Relaxed structures: RaS2

In RaS2, one S atom in 16 was replaced by O, As or Se. All runs used one cell of 24 atoms, in which the atoms and the lattice relaxed.

RaS2 (C2/c), relaxed in HSE06:
{"group": "C2/c", "cell": {"a": 9.498, "b": 4.908, "c": 9.341, "beta": 118.13}, "sites": [["Ra", "4e", 0, 0.3525, 0.25], ["S", "8f", 0.1616, 0.1506, 0.0184]]}

O substituting for S in RaS2 (C2/c), 1 in 16, relaxed in HSE06:
24
Lattice="4.3017 0.0826 -8.5925 0.0244 -9.7714 0.1036 -9.3603 4.9022 0.7304" pbc="T T T"
S 0.577 -4.227 -8.057
S 0.486 0.654 -8.05
S -4.17 2.97 -7.85
S -4.162 -1.829 -7.781
Ra 3.227 -5.327 -6.398
Ra -1.452 -2.657 -6.148
Ra -1.529 2.278 -5.899
Ra -6.088 4.416 -5.692
S 1.189 -1.942 -4.381
S 1.355 -6.918 -4.295
S -2.922 -4.606 -3.961
S -3.5 0.564 -3.986
S -1.611 -0.342 -3.83
O -1.649 -5.645 -3.547
S -6.126 -2.938 -3.438
S -6.319 1.995 -3.418
Ra 0.792 -4.458 -2.266
Ra -3.502 -6.746 -1.707
Ra -3.597 -1.827 -1.715
Ra -8.216 -4.39 -1.328
S -0.993 -2.958 -0.051
S -0.918 -7.876 0.011
S -5.705 -0.329 0.284
S -5.575 -5.301 0.404

O substituting for S in RaS2 (C2/c), 1 in 16, relaxed in PBEsol:
24
Lattice="4.1046 0.0614 -8.4795 0.0496 -9.5441 0.0934 -9.1668 4.8126 0.6128" pbc="T T T"
S 0.524 -4.138 -7.961
S 0.389 0.632 -7.942
S -4.121 -1.816 -7.779
S -4.145 2.853 -7.833
Ra 3.111 -5.214 -6.33
Ra -1.488 -2.562 -6.113
Ra -1.574 2.278 -5.869
Ra -6.034 4.326 -5.735
S 1.094 -1.942 -4.353
S 1.288 -6.819 -4.289
S -2.969 -4.471 -3.989
S -3.515 0.559 -4.016
S -1.588 -0.293 -3.806
O -1.642 -5.455 -3.56
S -5.971 -2.878 -3.482
S -6.187 1.958 -3.444
Ra 0.758 -4.403 -2.255
Ra -3.446 -6.589 -1.732
Ra -3.55 -1.767 -1.734
Ra -8.039 -4.312 -1.428
S -1.011 -2.893 -0.101
S -0.923 -7.702 -0.037
S -5.64 -0.263 0.206
S -5.471 -5.13 0.303

O substituting for S in RaS2 (C2/c), 1 in 16, relaxed in r2SCAN:
24
Lattice="4.2579 0.0731 -8.5741 0.0277 -9.7176 0.0948 -9.4093 4.8782 0.6618" pbc="T T T"
S 0.528 -4.238 -8.047
S 0.421 0.619 -8.032
S -4.246 2.907 -7.88
S -4.228 -1.857 -7.812
Ra 3.205 -5.275 -6.391
Ra -1.501 -2.609 -6.167
Ra -1.585 2.308 -5.92
Ra -6.163 4.416 -5.747
S 1.155 -1.968 -4.402
S 1.325 -6.92 -4.332
S -2.98 -4.591 -4.005
S -3.559 0.539 -4.04
S -1.635 -0.308 -3.828
O -1.669 -5.598 -3.573
S -6.174 -2.908 -3.479
S -6.37 2.004 -3.445
Ra 0.768 -4.475 -2.272
Ra -3.538 -6.74 -1.737
Ra -3.641 -1.836 -1.744
Ra -8.269 -4.405 -1.402
S -1.017 -2.917 -0.082
S -0.935 -7.816 -0.021
S -5.76 -0.286 0.223
S -5.616 -5.241 0.326

As substituting for S in RaS2 (C2/c), 1 in 16, spin-polarized, relaxed in HSE06:
24
Lattice="4.4478 0.0031 -8.6839 -0.0136 -9.8431 -0.0036 -9.5213 4.9082 0.8578" pbc="T T T"
S 0.576 -4.436 -8.215
S 0.647 0.449 -8.184
S -4.162 -1.972 -7.761
S -4.131 2.97 -7.75
Ra 3.309 -5.424 -6.536
Ra -1.433 -2.975 -6.094
Ra -1.41 1.882 -6.114
Ra -6.174 4.406 -5.646
S 1.264 -6.813 -4.426
S 1.295 -1.944 -4.41
S -3.505 -4.449 -3.997
S -3.474 0.485 -4
S -1.622 -0.509 -3.85
As -1.551 -5.464 -3.735
S -6.423 -2.946 -3.433
S -6.372 1.969 -3.448
Ra 1.07 -9.288 -2.184
Ra -3.658 -1.979 -1.774
Ra -3.735 -6.932 -1.695
Ra -8.308 0.548 -1.285
S -0.906 -2.941 -0.095
S -0.945 -7.877 -0.048
S -5.665 -0.514 0.347
S -5.733 -5.425 0.379

As substituting for S in RaS2 (C2/c), 1 in 16, spin-polarized, relaxed in PBEsol:
24
Lattice="4.2949 -0.0243 -8.6881 0.0121 -9.5778 -0.0213 -9.2709 4.8022 0.8331" pbc="T T T"
S 0.57 -4.338 -8.251
S 0.638 0.363 -8.188
S -4.014 2.964 -7.758
S -4.029 -1.913 -7.745
Ra 3.208 -5.256 -6.558
Ra -1.404 1.807 -6.185
Ra -1.389 -2.97 -6.12
Ra -6.014 4.315 -5.637
S 1.119 -6.502 -4.498
S 1.214 -1.896 -4.413
S -3.363 -4.403 -4.009
S -3.412 0.509 -4.038
S -1.568 -0.527 -3.887
As -1.388 -5.462 -3.731
S -6.294 -2.799 -3.48
S -6.188 1.915 -3.442
Ra 1.013 -8.992 -2.217
Ra -3.579 -1.951 -1.83
Ra -3.602 -6.762 -1.694
Ra -8.09 0.586 -1.26
S -0.906 -2.802 -0.11
S -0.935 -7.658 -0.043
S -5.614 -5.272 0.278
S -5.54 -0.557 0.302

As substituting for S in RaS2 (C2/c), 1 in 16, spin-polarized, relaxed in r2SCAN:
24
Lattice="4.4355 -0.0081 -8.6983 0.0171 -9.8049 -0.0006 -9.5743 4.9186 0.8249" pbc="T T T"
S 0.577 -4.426 -8.224
S 0.63 0.428 -8.186
S -4.198 -1.967 -7.781
S -4.175 2.968 -7.775
Ra 3.319 -5.387 -6.543
Ra -1.456 -2.942 -6.133
Ra -1.439 1.913 -6.15
Ra -6.235 4.426 -5.685
S 1.273 -6.798 -4.449
S 1.281 -1.963 -4.428
S -3.522 -4.441 -4.029
S -3.508 0.491 -4.038
S -1.638 -0.486 -3.868
As -1.55 -5.422 -3.747
S -6.44 -2.906 -3.456
S -6.412 1.995 -3.464
Ra 1.089 -9.275 -2.188
Ra -3.675 -1.977 -1.792
Ra -3.728 -6.91 -1.702
Ra -8.358 0.545 -1.31
S -0.94 -7.838 -0.058
S -0.911 -2.909 -0.115
S -5.747 -5.369 0.329
S -5.698 -0.481 0.305

Se substituting for S in RaS2 (C2/c), 1 in 16, relaxed in HSE06:
24
Lattice="4.4022 0.003 -8.6749 -0.0275 -9.844 -0.0096 -9.4829 4.8965 0.8287" pbc="T T T"
S 0.554 -4.451 -8.205
S 0.602 0.463 -8.199
S -4.178 -1.984 -7.792
S -4.144 2.952 -7.769
Ra 3.28 -5.427 -6.516
Ra -1.464 -2.971 -6.112
Ra -1.439 1.895 -6.116
Ra -6.178 4.399 -5.672
S 1.236 -6.864 -4.435
S 1.263 -1.961 -4.413
S -3.548 -4.413 -4.004
S -3.479 0.468 -4
S -1.618 -0.509 -3.859
Se -1.568 -5.465 -3.813
S -6.359 1.957 -3.459
S -6.395 -2.959 -3.433
Ra 1.057 -9.315 -2.184
Ra -3.635 -1.987 -1.773
Ra -3.716 -6.914 -1.738
Ra -8.328 0.524 -1.316
S -0.956 -7.871 -0.07
S -0.916 -2.943 -0.067
S -5.711 -5.43 0.349
S -5.655 -0.525 0.325

Se substituting for S in RaS2 (C2/c), 1 in 16, relaxed in PBEsol:
24
Lattice="4.232 0.0081 -8.5849 -0.0429 -9.6399 -0.012 -9.2534 4.7796 0.7468" pbc="T T T"
S 0.494 -4.368 -8.134
S 0.559 0.441 -8.131
S -4.12 -1.956 -7.767
S -4.073 2.884 -7.74
Ra 3.144 -5.297 -6.451
Ra -1.49 -2.91 -6.079
Ra -1.454 1.854 -6.091
Ra -6.077 4.309 -5.683
S 1.119 -6.715 -4.429
S 1.156 -1.921 -4.397
S -3.538 -4.339 -4.021
S -3.467 0.447 -4.023
Se -1.523 -5.367 -3.781
S -1.578 -0.499 -3.828
S -6.206 1.912 -3.476
S -6.25 -2.898 -3.445
Ra 0.997 -9.125 -2.168
Ra -3.661 -6.786 -1.759
Ra -3.568 -1.965 -1.793
Ra -8.14 0.495 -1.374
S -0.985 -7.7 -0.094
S -0.929 -2.873 -0.091
S -5.63 -5.323 0.286
S -5.551 -0.526 0.264

Se substituting for S in RaS2 (C2/c), 1 in 16, relaxed in r2SCAN:
24
Lattice="4.3929 0.0043 -8.6745 -0.0297 -9.8179 -0.0093 -9.5276 4.8815 0.795" pbc="T T T"
S 0.533 -4.455 -8.201
S 0.584 0.444 -8.195
S -4.224 -1.995 -7.809
S -4.185 2.93 -7.78
Ra 3.271 -5.391 -6.516
Ra -1.498 -2.945 -6.127
Ra -1.468 1.909 -6.132
Ra -6.232 4.407 -5.704
S 1.217 -6.862 -4.455
S 1.242 -1.972 -4.435
S -3.591 -4.419 -4.04
S -3.521 0.449 -4.039
S -1.631 -0.492 -3.855
Se -1.583 -5.435 -3.806
S -6.396 1.967 -3.474
S -6.43 -2.934 -3.443
Ra 1.052 -9.31 -2.185
Ra -3.744 -6.917 -1.756
Ra -3.658 -2.003 -1.788
Ra -8.372 0.502 -1.349
S -0.974 -7.834 -0.09
S -0.927 -2.918 -0.087
S -5.75 -5.402 0.313
S -5.689 -0.509 0.288
